Relaxed structures from a DFT study of As on Al's site in ScAl7N8 (Cm)

They can include metastable forms and reference structures, such as a clean host or a free molecule. Learned potentials proposed many of the starting structures, and made any amorphous part.

A periodic cell (Al27AsN32Sc4, charge -2), relaxed in r2SCAN:
64
Lattice="-5.0116 6.3218 5.4805 5.0116 6.3218 -5.4805 -5.0257 6.3218 -5.484" pbc="T T T"
Al 0.008 11.027 -8.15
N -0.634 9.443 -7.396
Al -2.505 9.441 -7.302
Al -2.452 12.63 -7.276
N -0.546 12.637 -7.276
Al -4.955 9.441 -5.467
Sc -0.028 9.357 -5.466
N 2.052 9.42 -5.457
N -3.033 9.46 -5.461
N -2.972 12.628 -5.455
Al -4.986 15.818 -5.498
N -3.073 15.772 -5.491
Sc -5.066 12.635 -5.329
As 0.149 6.158 -4.864
N -5.624 10.861 -4.551
N -0.584 11.099 -4.555
Al -2.466 14.213 -4.552
N -5.641 14.41 -4.563
Al -2.596 7.835 -4.524
Al 2.677 7.907 -4.505
Al -2.465 11.048 -4.547
N -5.476 8.011 -4.424
N -5.496 17.259 -4.443
N -0.751 7.827 -4.349
Al -5.014 11.038 -2.783
Al 0.034 11.04 -2.789
Al -5.013 14.241 -2.804
N 1.995 4.718 -2.671
Al 0.055 7.81 -2.68
Al -4.976 7.917 -2.667
N -3.088 7.894 -2.653
N 1.976 7.88 -2.705
N -3.082 11.035 -2.739
N -3.079 14.237 -2.745
N -3.131 4.72 -2.628
Al 0.064 4.771 -2.645
N -5.708 12.646 -2.358
N -0.57 12.623 -2.092
N -5.655 9.493 -1.921
Al -7.467 12.628 -1.888
Al -2.452 12.637 -1.875
Al -2.432 3.137 -1.804
N -0.519 3.108 -1.783
Al -2.501 6.302 -1.782
N -0.618 6.303 -1.794
Al -7.53 9.482 -1.84
Al -2.443 9.489 -1.807
N -0.533 9.482 -1.834
Sc -0.161 12.64 -0.056
Al -4.981 6.307 0.035
N -2.965 9.541 0.024
Sc -5.058 9.585 0.018
N -8.028 12.611 -0.043
N -2.382 12.665 -0.025
N -3.035 6.313 0.063
N -5.595 7.829 0.928
Al -2.462 4.683 0.955
Al -2.474 7.946 0.958
Al -7.675 11.051 0.976
Al -2.369 11.076 0.98
N -5.88 10.931 1.27
N -3.105 4.697 2.735
Al -4.981 7.895 2.701
N -3.108 7.918 2.742

A periodic cell (Al27AsN32Sc4, charge -2), relaxed in r2SCAN:
64
Lattice="-5.0116 6.3218 5.4805 5.0116 6.3218 -5.4805 -5.0257 6.3218 -5.484" pbc="T T T"
Al 0.008 11.054 -8.174
N -0.61 9.462 -7.417
Al -2.479 9.456 -7.326
Al -2.441 12.649 -7.294
N -0.535 12.664 -7.295
N 2.638 6.403 -5.55
Sc -0.004 9.362 -5.49
Al -4.922 9.453 -5.478
N -2.991 9.463 -5.476
N 2.07 9.454 -5.487
N -2.956 12.648 -5.474
N -3.07 15.791 -5.525
Sc -5.051 12.659 -5.346
As 0.161 6.073 -4.919
Al -2.55 7.829 -4.555
N -5.597 10.878 -4.572
Al -2.442 11.066 -4.571
N -0.56 11.108 -4.585
Al -2.445 14.238 -4.582
N -5.627 14.441 -4.593
Al 2.697 7.944 -4.538
N -5.5 17.29 -4.471
N -0.682 7.758 -4.414
N -5.46 8.032 -4.44
Al -4.995 11.064 -2.799
N -3.063 11.059 -2.766
Al 0.055 11.061 -2.82
Al -4.993 14.27 -2.838
N -3.058 14.269 -2.78
N 2.014 4.732 -2.675
Al 0.067 7.826 -2.705
Al -4.953 7.935 -2.69
N -3.058 7.911 -2.689
N 1.982 7.891 -2.741
N -3.136 4.745 -2.649
Al 0.08 4.773 -2.649
N -5.689 12.675 -2.393
N -0.552 12.639 -2.122
Al -7.518 9.496 -1.872
N -5.641 9.511 -1.946
N -0.52 9.498 -1.879
Al -7.448 12.646 -1.919
Al -2.434 12.668 -1.912
N -0.493 3.116 -1.788
Al -2.413 3.165 -1.833
Al -2.483 6.319 -1.808
N -0.597 6.321 -1.818
Al -2.432 9.512 -1.837
N -8.012 12.62 -0.073
Sc -0.153 12.667 -0.082
Al -4.961 6.325 0.011
N -3.012 6.339 0.038
Al 0.04 9.526 -0.047
Sc -5.051 9.618 -0.01
N -2.957 9.569 -0.008
Al -2.438 4.707 0.927
N -5.573 7.852 0.899
Al -2.459 7.979 0.931
Al -2.392 11.132 0.949
Al -7.68 11.062 0.957
N -5.901 10.916 1.293
N -3.084 4.714 2.705
Al -4.962 7.914 2.676
N -3.09 7.939 2.717

A periodic cell (Al55AsN64Sc8, charge -4), relaxed in r2SCAN:
128
Lattice="-10.0372 -6.3218 -0.0035 10.0372 -6.3218 0.0035 0.0141 -6.3218 10.9645" pbc="T T T"
N -2.935 -9.451 0.008
Al 0.055 -9.502 0.032
N -8.103 -6.323 0.019
N 2.04 -6.322 0.013
Al 5.037 -6.322 0.03
N 7.006 -6.322 0.013
Sc 9.962 -6.322 0.003
N -2.935 -3.193 0.008
Al 0.054 -3.142 0.032
N -2.429 -6.323 0.103
Al -2.502 -11.027 0.937
Al 2.58 -7.906 0.919
Al 7.535 -7.939 0.941
N 4.475 -7.848 0.949
N 4.475 -4.796 0.949
Al 2.58 -4.738 0.92
Al 2.517 -11.105 0.969
N -0.617 -10.969 1.001
N -0.48 -8.066 1.043
Al -7.521 -7.862 0.966
Al -2.371 -7.921 0.977
Al -2.372 -4.723 0.976
N -0.481 -4.578 1.043
N -0.616 -1.675 1.001
N -5.759 -7.994 1.222
N -5.759 -4.651 1.222
Al -4.997 -11.056 2.736
Al 5.04 -7.91 2.739
N -3.078 -11.062 2.759
Al -0.001 -11.054 2.758
N 1.878 -11.062 2.803
N -8.159 -7.903 2.8
Al -4.966 -7.871 2.779
N -3.041 -7.877 2.779
Al 0.11 -7.937 2.765
N 2.011 -7.924 2.776
N 6.96 -7.904 2.763
Al 10.036 -7.911 2.762
Al -4.965 -4.773 2.779
N -3.041 -4.768 2.779
Al 0.11 -4.707 2.765
N 2.01 -4.72 2.776
Al 2.515 -12.644 3.646
Al -2.49 -9.471 3.639
N -0.614 -9.478 3.562
Al 7.547 -9.495 3.642
N -5.633 -6.322 3.61
N 4.456 -6.322 3.582
N -0.614 -3.166 3.562
Al -2.494 -12.644 3.665
N -0.576 -12.644 3.672
N -5.505 -9.462 3.685
Al 2.623 -9.517 3.656
N 4.533 -9.504 3.688
Al -7.414 -9.449 3.653
Al -2.38 -6.322 3.66
N -0.455 -6.322 3.674
Al 2.584 -6.322 3.658
N -2.978 -12.644 5.491
Al 0.038 -12.644 5.497
N 1.977 -12.644 5.504
Al 5.107 -9.566 5.462
Sc -10.019 -9.486 5.481
N -7.967 -9.464 5.477
Sc 0.018 -9.48 5.484
N 2.07 -9.502 5.48
N 7.054 -9.516 5.492
Al -4.93 -9.4 5.459
N -2.982 -9.45 5.488
Sc -4.957 -6.322 5.491
N -2.886 -6.322 5.487
Al 0.096 -6.322 5.528
N 2.051 -6.322 5.521
Sc -5.081 -12.644 5.635
N -5.577 -10.8 6.34
N 4.459 -8.166 6.343
Al -2.454 -14.214 6.41
Al 2.568 -14.229 6.427
N -0.572 -14.134 6.442
N -0.572 -11.154 6.442
Al -2.453 -11.074 6.41
Al 2.567 -11.059 6.426
Al 7.612 -11.083 6.441
Al -2.425 -7.883 6.438
Al -7.425 -11.019 6.45
N 4.451 -11.016 6.467
N -5.586 -7.949 6.463
Al 2.611 -7.947 6.453
N -0.551 -7.802 6.476
N -0.551 -4.842 6.476
N -5.743 -12.643 8.072
Al -4.968 -10.967 8.111
Al 5.068 -7.998 8.113
N -3.044 -14.277 8.187
Al 0.025 -14.195 8.218
N 1.933 -14.203 8.227
Al -9.995 -11.078 8.238
Al 0.025 -11.092 8.217
N 1.933 -11.085 8.227
Al 5.042 -11.059 8.238
N 6.962 -11.052 8.241
N -8.123 -11.049 8.234
N -3.043 -11.01 8.187
Al -4.995 -7.906 8.234
N -3.075 -7.914 8.238
Al 0.042 -7.887 8.242
N 1.914 -7.917 8.238
N -0.625 -12.644 8.958
N 4.364 -9.516 8.966
N -5.674 -9.448 8.962
N -0.644 -6.322 9.003
Al -2.433 -15.79 9.147
N -0.521 -15.803 9.143
Al 2.508 -15.802 9.117
Al -7.395 -12.644 9.099
N 4.488 -12.644 9.142
Al 7.522 -12.644 9.124
Al -2.433 -9.497 9.147
N -0.521 -9.484 9.144
Al 2.508 -9.486 9.117
Al -2.6 -12.644 9.195
Al 2.555 -12.644 9.163
As -5.132 -12.64 10.083
Sc -5.027 -15.583 10.927
Sc -5.027 -9.705 10.926
N 1.985 -15.819 10.96
Sc -0.164 -12.644 10.962
N 1.984 -9.47 10.96

A periodic cell (Al55AsN64Sc8, charge -4), relaxed in r2SCAN:
128
Lattice="-10.0372 -6.3218 -0.0035 10.0372 -6.3218 0.0035 0.0141 -6.3218 10.9645" pbc="T T T"
N -2.953 -9.45 0
Al 0.045 -9.49 0.03
N -8.134 -6.267 0.043
N 2.041 -6.306 0.01
Al 5.036 -6.3 0.034
N 7.006 -6.315 0.014
Sc 9.947 -6.302 0.003
Sc -5.043 -3.302 -0.003
N -2.935 -3.178 0.016
Al 0.07 -3.127 0.035
N 2.002 -3.123 0.005
N -2.422 -6.308 0.078
Al -2.51 -11.017 0.94
Al 2.573 -7.885 0.928
Al 7.544 -7.927 0.95
Al -7.497 -7.803 0.934
Al 2.575 -4.732 0.924
Al 2.494 -11.059 0.977
N -0.629 -10.948 1.008
N -0.49 -8.053 1.042
Al -2.381 -7.909 0.959
N 4.468 -7.805 0.974
N 4.47 -4.77 0.961
Al -2.368 -4.715 0.967
N -0.472 -4.568 1.039
N -0.609 -1.665 1.001
N -5.676 -7.793 1.123
N -5.79 -4.558 1.226
Al -4.995 -11.05 2.745
Al -10.018 -7.901 2.748
Al -4.954 -7.824 2.748
N -3.079 -11.053 2.765
Al -0.006 -11.043 2.762
N 1.87 -11.045 2.814
N -8.126 -7.894 2.773
N -3.037 -7.865 2.769
Al 0.106 -7.927 2.764
N 2.008 -7.914 2.779
Al 5.041 -7.886 2.763
N 6.962 -7.893 2.768
N -3.041 -4.758 2.769
Al -4.971 -4.741 2.767
Al 0.112 -4.701 2.765
N 2.011 -4.711 2.778
Al 2.514 -12.627 3.644
Al -2.488 -9.46 3.638
N -0.616 -9.465 3.565
Al 7.554 -9.486 3.639
N -5.511 -9.416 3.635
N -5.636 -6.295 3.591
N 4.457 -6.302 3.604
N -0.603 -3.154 3.557
Al -2.495 -12.636 3.676
N -0.572 -12.639 3.673
Al 2.628 -9.505 3.661
N 4.539 -9.484 3.701
Al -7.421 -9.44 3.653
Al -2.375 -6.312 3.653
N -0.454 -6.312 3.673
Al 2.587 -6.313 3.665
Al -4.932 -9.378 5.428
N -2.981 -12.645 5.5
Al 0.033 -12.641 5.501
N 1.974 -12.644 5.499
Al 5.117 -9.571 5.471
Sc -10.02 -9.487 5.481
N -7.967 -9.462 5.472
Sc 0.023 -9.483 5.486
N 2.074 -9.502 5.483
N 7.067 -9.521 5.49
N -2.987 -9.447 5.487
Sc -4.95 -6.333 5.471
N -2.88 -6.325 5.48
Al 0.103 -6.325 5.528
N 2.055 -6.325 5.522
Sc -5.092 -12.654 5.685
N -5.575 -10.771 6.31
Al -2.458 -14.217 6.415
Al 2.567 -14.228 6.424
N -0.573 -14.135 6.442
N -0.586 -11.151 6.449
Al -2.469 -11.076 6.423
Al 2.574 -11.062 6.423
Al 7.622 -11.09 6.436
N 4.458 -11.041 6.448
N 4.466 -8.192 6.371
Al -2.422 -7.884 6.437
Al -7.418 -11.024 6.455
N -5.586 -7.947 6.465
Al 2.624 -7.949 6.462
N -0.55 -7.806 6.475
N -0.543 -4.846 6.475
N -5.735 -12.617 8.015
Al -4.984 -10.973 8.082
N -3.041 -14.278 8.194
Al 0.032 -14.204 8.214
N 1.942 -14.211 8.227
Al -9.988 -11.086 8.238
N -8.118 -11.055 8.239
Al 0.034 -11.093 8.215
N 1.936 -11.09 8.223
Al 5.055 -11.105 8.214
N 6.97 -11.068 8.231
N -3.067 -11.033 8.222
Al 5.048 -7.998 8.163
Al -4.995 -7.933 8.236
N -3.073 -7.928 8.239
Al 0.049 -7.893 8.241
N 1.917 -7.927 8.236
N 4.375 -9.594 8.944
N -0.608 -12.649 8.953
N -5.665 -9.485 8.987
N -0.642 -6.33 8.998
Al -2.438 -15.8 9.14
N -0.524 -15.808 9.141
Al 2.506 -15.811 9.123
Al -7.355 -12.666 9.096
N 4.495 -12.672 9.145
Al 7.527 -12.653 9.122
N -0.518 -9.491 9.149
Al 2.527 -9.49 9.111
Al -2.56 -12.665 9.18
Al 2.561 -12.647 9.16
Al -2.433 -9.505 9.158
As -5.245 -12.94 10.236
Sc -5.043 -15.594 10.882
N 1.969 -15.784 10.959
Sc -0.158 -12.637 10.96

A periodic cell (Al27AsN32Sc4, charge -4), relaxed in r2SCAN:
64
Lattice="-5.0116 6.3218 5.4805 5.0116 6.3218 -5.4805 -5.0257 6.3218 -5.484" pbc="T T T"
Al -0.036 11.036 -8.14
N -0.655 9.436 -7.402
Al -2.518 9.451 -7.295
Al -2.463 12.636 -7.265
N -0.568 12.653 -7.266
Al -2.536 15.816 -7.299
Sc -0.009 9.352 -5.451
N 2.093 9.447 -5.452
Al -4.979 9.454 -5.468
N -3.091 9.493 -5.487
N -3.117 15.802 -5.486
Al -5.025 15.854 -5.465
Sc -5.043 12.633 -5.358
N -2.961 12.654 -5.442
Al -2.436 11.037 -4.563
N -0.559 11.158 -4.577
Al -2.444 14.265 -4.565
N -5.585 14.393 -4.559
Al -2.596 7.9 -4.497
Al 2.658 7.924 -4.516
N -5.606 10.879 -4.535
N -5.492 8.026 -4.412
N -5.559 17.289 -4.42
N -0.897 8.261 -4.166
N -3.056 11.033 -2.752
Al 0.034 11.049 -2.805
Al -5.007 14.247 -2.798
N -3.072 14.256 -2.75
Al 0.061 4.79 -2.709
Al -5.008 7.932 -2.651
Al 0.033 7.873 -2.707
N 1.963 7.882 -2.71
Al -5.004 11.058 -2.741
N -3.173 4.732 -2.616
N 1.995 4.728 -2.623
N -3.149 7.882 -2.624
N -5.752 12.665 -2.414
N -0.545 12.643 -2.103
N -5.678 9.506 -1.909
Al -7.481 12.649 -1.88
Al -2.423 12.653 -1.913
N -0.528 3.124 -1.785
Al -2.432 3.161 -1.808
Al -2.504 6.311 -1.798
N -0.61 6.328 -1.839
Al -2.387 9.455 -1.843
N -0.494 9.543 -1.78
N -2.35 12.734 -0.081
Al -4.968 6.349 0.033
N -2.83 9.434 -0.018
Sc -4.923 9.668 0.001
Sc -0.183 12.647 -0.047
N -8.033 12.658 -0.03
N -3.009 6.306 0.059
As -4.598 12.194 0.358
N -5.581 7.866 0.92
Al -2.499 11.078 0.931
Al -2.442 4.697 0.967
Al -2.42 7.917 0.958
Al -7.674 11.079 0.975
N -5.935 10.878 1.276
N -3.104 4.708 2.738
Al -4.983 7.923 2.681
N -3.111 7.933 2.73

A periodic cell (Al55AsN64Sc8, charge -4), relaxed in r2SCAN:
128
Lattice="-10.0372 -6.3218 -0.0035 10.0372 -6.3218 0.0035 0.0141 -6.3218 10.9645" pbc="T T T"
Al -0.035 -9.484 0.019
Al 5.03 -6.297 0.032
N 6.999 -6.343 0.013
Sc -5.05 -3.225 0.003
N -2.935 -3.178 0.01
Al 0.004 -3.165 0.017
As -4.596 -6.794 0.306
Al -2.463 -11.077 0.944
Al 2.441 -11.037 0.95
Al -7.659 -7.909 0.942
Al -2.504 -7.899 0.922
Al 2.543 -7.904 0.916
Al 7.542 -7.932 0.943
Al 2.556 -4.738 0.914
N -0.579 -11.008 1.004
N -0.56 -8.046 1.037
N 4.442 -7.779 0.968
N 4.45 -4.804 0.971
Al -2.379 -4.72 0.952
N -0.605 -1.664 0.988
N -0.497 -4.588 1.052
N -5.935 -8.102 1.221
N 4.138 -10.691 1.256
Al -5.005 -11.062 2.74
Al 5.024 -7.913 2.745
Al -4.936 -7.835 2.698
Al -4.981 -4.792 2.704
N -3.081 -11.085 2.759
Al -0.015 -11.071 2.773
N 1.846 -11.081 2.802
N -8.215 -7.912 2.798
N -3.011 -7.915 2.842
Al 0.061 -7.946 2.75
N 1.976 -7.935 2.764
N 6.949 -7.907 2.76
Al 9.994 -7.923 2.774
N -3.053 -4.778 2.756
Al 0.086 -4.714 2.768
N 1.988 -4.72 2.77
Al 2.489 -12.655 3.624
N -0.619 -9.499 3.569
Al 2.629 -9.532 3.624
Al 7.507 -9.509 3.644
Al -7.418 -9.447 3.631
N -5.667 -6.32 3.556
Al 2.548 -6.331 3.641
N 4.429 -6.326 3.582
N -0.652 -3.177 3.563
Al -2.505 -12.655 3.673
N -0.599 -12.656 3.68
N -5.507 -9.456 3.669
Al -2.494 -9.495 3.658
N 4.54 -9.496 3.718
Al -2.396 -6.34 3.658
N -0.471 -6.326 3.676
N -2.992 -12.653 5.499
Al 0.024 -12.65 5.497
N 1.972 -12.646 5.496
N -7.963 -9.472 5.461
N -3.009 -9.482 5.509
Sc 0.026 -9.482 5.477
N 2.084 -9.496 5.469
Al 5.079 -9.525 5.506
N 7.027 -9.508 5.504
Al -4.954 -9.432 5.461
Sc -4.998 -6.317 5.453
N -2.928 -6.326 5.483
Al 0.073 -6.331 5.518
N 2.031 -6.331 5.512
Sc 0.013 -3.174 5.47
Sc 4.952 -6.332 5.583
Al -2.475 -14.224 6.421
Al 2.573 -14.235 6.407
N -0.587 -14.147 6.432
N -0.589 -11.152 6.439
Al -2.477 -11.08 6.424
Al 2.572 -11.056 6.413
Al 7.581 -11.09 6.428
Al -7.448 -11.03 6.434
N -5.586 -10.856 6.376
N 4.464 -8.104 6.444
Al -2.46 -7.893 6.426
N 4.449 -11.005 6.475
N -5.583 -7.963 6.454
Al 2.6 -7.945 6.454
N -0.583 -7.81 6.462
N -0.581 -4.849 6.455
Al -4.992 -14.221 8.243
N -3.055 -14.243 8.222
Al 0.067 -14.22 8.185
N 1.963 -14.213 8.205
N -3.084 -11.052 8.221
Al 0.063 -11.076 8.195
N 1.96 -11.067 8.214
N 6.951 -11.058 8.227
N -8.16 -11.04 8.203
Al -5.018 -11.025 8.152
Al 5.034 -11.038 8.245
Al -5.01 -7.922 8.231
N -3.091 -7.927 8.237
Al 0.01 -7.9 8.225
N 1.882 -7.927 8.223
Al 0.012 -4.754 8.215
N -5.76 -12.612 8.515
N -0.523 -12.652 8.903
N -5.675 -9.483 8.997
N 4.383 -9.486 9.032
N -0.656 -6.325 8.998
Al -2.428 -15.807 9.13
N -0.527 -15.799 9.104
Al 2.485 -15.812 9.116
Al -7.466 -12.634 9.063
Al -2.42 -12.641 9.076
N 4.49 -12.642 9.141
Al 7.504 -12.649 9.122
Al -2.459 -9.51 9.146
N -0.551 -9.498 9.127
Al 2.512 -9.476 9.128
Al 2.554 -12.642 9.151
N -2.813 -15.885 10.94
N 1.896 -15.781 10.928
N -8.006 -12.633 10.92
N -2.327 -12.566 10.9
Sc 10.015 -12.647 10.939
N 1.909 -9.498 10.935
Sc -4.926 -15.662 10.96
Sc -0.159 -12.65 10.954
N 2.046 -12.639 10.961

A periodic cell (Al27AsN32Sc4, charge -3, atomic moments summing to 0.6 μB), relaxed in r2SCAN:
64
Lattice="-5.0116 6.3218 5.4805 5.0116 6.3218 -5.4805 -5.0257 6.3218 -5.484" pbc="T T T"
Al 0.005 11.046 -8.161
N -0.669 9.482 -7.41
Al -2.538 9.483 -7.314
N -0.569 12.649 -7.292
Al -2.468 12.654 -7.309
Sc 0.076 9.361 -5.506
Al -5.01 9.467 -5.459
N -3.098 9.498 -5.486
N 2.171 9.536 -5.499
N -2.951 12.646 -5.479
Al -4.987 15.816 -5.462
N -3.093 15.782 -5.513
Sc -5.024 12.661 -5.418
As 0.344 6.828 -5.284
Al 2.567 7.913 -4.586
Al -2.448 11.047 -4.572
N -0.577 11.119 -4.553
Al -2.439 14.247 -4.571
Al -2.642 7.892 -4.514
N -5.588 10.944 -4.545
N -5.61 14.368 -4.521
N -5.544 8.021 -4.439
N -5.503 17.256 -4.435
N -0.865 8.046 -4.255
Al -5.004 11.046 -2.783
N -3.072 11.049 -2.753
Al 0.035 11.058 -2.801
N -3.053 14.256 -2.759
Al 0.017 4.745 -2.709
N 1.943 4.769 -2.735
Al -5.025 7.934 -2.681
Al 0.013 7.899 -2.677
N 1.94 7.905 -2.715
Al -4.997 14.236 -2.727
N -3.144 4.755 -2.643
N -3.147 7.926 -2.642
N -5.701 12.625 -2.236
N -0.54 12.649 -2.088
N -0.618 6.32 -1.883
Al -7.539 9.504 -1.851
N -5.675 9.515 -1.942
Al -7.493 12.644 -1.86
Al -2.41 12.647 -1.918
N -0.496 3.113 -1.778
Al -2.393 3.186 -1.849
Al -2.512 6.332 -1.818
Al -2.445 9.501 -1.809
N -0.539 9.526 -1.792
N -2.368 12.584 -0.069
Al -4.98 6.31 0.02
N -3.022 6.341 0.035
N -2.925 9.518 0.02
Sc -5.032 9.592 0.018
N -8.029 12.636 -0.022
Sc -0.164 12.645 -0.045
Al -2.429 4.746 0.943
N -5.577 7.809 0.914
Al -2.454 7.943 0.952
Al -2.363 11.044 0.95
Al -7.603 11.06 0.968
N -5.886 10.744 1.274
N -3.101 4.726 2.721
Al -4.97 7.918 2.68
N -3.094 7.933 2.733

A periodic cell (Al55AsN64Sc8, charge -3, atomic moments summing to 0.6 μB), relaxed in r2SCAN:
128
Lattice="-10.0372 -6.3218 -0.0035 10.0372 -6.3218 0.0035 0.0141 -6.3218 10.9645" pbc="T T T"
N -2.935 -9.466 0.008
Al 0.018 -9.488 0.023
Sc -5.05 -9.423 0.015
Al 5.028 -6.341 0.032
N 6.996 -6.305 0.013
Al -0.01 -3.153 0.017
As -4.67 -5.841 0.177
Al -2.492 -11.034 0.939
Al -2.381 -7.928 0.948
Al 2.545 -7.898 0.922
Al 7.573 -7.889 0.945
Al -2.454 -4.728 0.891
Al 2.541 -4.742 0.921
Al 2.409 -11.066 0.967
N -0.602 -10.981 0.994
N -0.498 -8.057 1.045
Al -7.581 -7.932 0.967
N 4.438 -7.836 0.974
N 4.436 -4.863 0.971
N -0.545 -4.594 1.028
N -0.583 -1.643 1.002
N -5.864 -4.61 1.206
N -5.871 -8.243 1.26
Al -5.014 -11.057 2.737
N -3.069 -7.872 2.75
Al 5.028 -7.895 2.737
Al 0.059 -4.702 2.748
Al -0.018 -14.227 2.772
N -3.092 -11.063 2.754
Al -0.032 -11.044 2.771
N 1.846 -11.05 2.809
N -8.19 -7.899 2.812
Al -4.995 -7.892 2.752
Al 0.072 -7.927 2.768
N 1.973 -7.918 2.776
N 6.947 -7.884 2.757
Al -4.992 -4.769 2.78
N -3.071 -4.744 2.766
N 1.968 -4.712 2.767
Al 2.483 -12.643 3.64
Al -7.419 -9.45 3.637
Al -2.532 -9.464 3.64
N -0.652 -9.469 3.563
Al 7.519 -9.483 3.638
N -5.665 -6.329 3.569
Al -2.424 -6.308 3.64
Al 2.536 -6.312 3.644
N 4.415 -6.319 3.565
N -0.644 -3.159 3.558
Al -2.49 -12.635 3.664
N -0.586 -12.636 3.678
N -5.508 -9.494 3.738
Al 2.59 -9.499 3.657
N 4.503 -9.485 3.693
N -0.497 -6.313 3.666
Sc -5.057 -12.63 5.53
N -2.975 -12.639 5.49
Al 0.026 -12.643 5.502
N 1.976 -12.644 5.507
N -7.958 -9.48 5.477
Al -4.966 -9.471 5.531
N -3.016 -9.466 5.503
Sc 0.001 -9.47 5.476
N 2.066 -9.486 5.481
Al 5.064 -9.505 5.497
N 7.011 -9.487 5.498
Sc -5.011 -6.327 5.477
N -2.94 -6.314 5.471
Al 0.053 -6.311 5.512
N 2.011 -6.313 5.509
Sc 0.018 -3.167 5.468
Al -2.471 -14.212 6.417
Al 2.567 -14.24 6.423
N -0.585 -14.143 6.442
Al -2.466 -11.069 6.421
N -0.581 -11.145 6.439
Al 7.57 -11.072 6.428
Al -7.452 -11.032 6.45
Al 2.565 -11.049 6.419
N 4.443 -8.053 6.414
Al -2.463 -7.875 6.422
Al 2.572 -7.924 6.438
N 4.447 -10.986 6.467
N -5.58 -10.915 6.473
N -5.592 -7.979 6.476
N -0.587 -7.793 6.458
N -0.588 -4.831 6.464
N -3.072 -14.236 8.22
Al 0.068 -14.22 8.197
N 1.962 -14.225 8.224
N -8.139 -11.058 8.231
Al 0.07 -11.067 8.193
N 1.964 -11.071 8.216
N -3.045 -11.049 8.222
Al 5.03 -11.039 8.244
N 6.948 -11.04 8.239
Al -5.001 -7.923 8.242
N -3.085 -7.907 8.224
Al 0.017 -7.884 8.218
N 1.892 -7.91 8.217
Al 5.033 -7.931 8.188
Al 0.017 -4.75 8.226
Al -4.977 -11.068 8.268
N -5.695 -12.676 8.733
N -0.515 -12.642 8.912
N -5.651 -9.475 9.026
N 4.371 -9.478 9.009
N -0.65 -6.319 9.007
Al -2.45 -15.785 9.146
N -0.538 -15.795 9.133
Al 2.515 -15.816 9.13
Al -7.467 -12.656 9.106
Al -2.399 -12.648 9.068
N 4.49 -12.645 9.142
Al 7.509 -12.638 9.123
Al -2.426 -9.48 9.126
N -0.523 -9.484 9.11
Al 2.496 -9.473 9.12
Al 2.555 -12.645 9.154
N -2.35 -12.704 10.909
Sc 10.02 -12.641 10.949
N 1.915 -9.501 10.936
N -2.839 -9.413 10.943
N 1.937 -15.804 10.954
N -8 -12.655 10.953
Sc -0.143 -12.643 10.954
N 2.043 -12.648 10.963
Sc -4.944 -9.588 10.95

A periodic cell (Al27AsN32Sc4, charge -3, atomic moments summing to 0.6 μB), relaxed in r2SCAN:
64
Lattice="-5.0116 6.3218 5.4805 5.0116 6.3218 -5.4805 -5.0257 6.3218 -5.484" pbc="T T T"
Al 0.006 11.103 -8.175
N -0.692 9.569 -7.463
Al -2.535 9.495 -7.321
Al -2.481 12.657 -7.265
N -0.569 12.676 -7.268
N 2.51 6.337 -5.452
Sc -0.036 9.32 -5.532
Al -4.943 9.405 -5.462
N -3.016 9.459 -5.457
N 2.046 9.453 -5.459
N -3.067 15.815 -5.49
Al -4.977 15.879 -5.483
N -2.986 12.65 -5.443
Sc -5.084 12.667 -5.24
N -5.624 10.822 -4.601
N -0.585 11.113 -4.555
Al -2.445 14.251 -4.561
N -5.636 14.485 -4.557
Al -2.531 7.834 -4.498
Al 2.617 7.924 -4.505
Al -2.453 11.066 -4.547
N -5.529 17.313 -4.453
N -5.526 8.007 -4.408
N -0.698 7.829 -4.281
Al -5.02 10.983 -2.851
Al 0.01 11.063 -2.797
Al -5.016 14.322 -2.762
N -3.067 14.28 -2.768
N 1.918 4.783 -2.694
Al -4.992 7.937 -2.657
N 1.934 7.894 -2.697
N -3.1 11.05 -2.737
N -5.766 12.627 -2.685
Al 0.003 4.743 -2.598
N -3.136 4.763 -2.616
N -3.095 7.919 -2.641
Al 0.024 7.866 -2.626
N -0.619 12.641 -2.074
N -5.679 9.515 -1.932
Al -7.477 12.653 -1.894
Al -2.503 12.673 -1.852
Al -2.434 3.166 -1.804
Al -2.483 6.329 -1.77
N -0.598 6.324 -1.76
Al -7.545 9.503 -1.836
Al -2.453 9.513 -1.79
N -0.547 9.526 -1.812
N -0.524 3.08 -1.745
As -5.167 13.034 -0.49
Sc -0.176 12.67 -0.054
Al -4.981 6.322 0.037
N -2.961 9.553 0.028
Sc -5.057 9.676 0.046
N -8.067 12.62 -0.009
N -3.024 6.335 0.071
N -5.579 7.842 0.914
Al -2.463 4.697 0.952
Al -2.467 7.975 0.963
Al -7.569 11.081 1.004
Al -2.398 11.081 0.98
N -5.827 10.868 1.333
N -3.125 4.719 2.739
Al -5.007 7.907 2.689
N -3.124 7.941 2.75
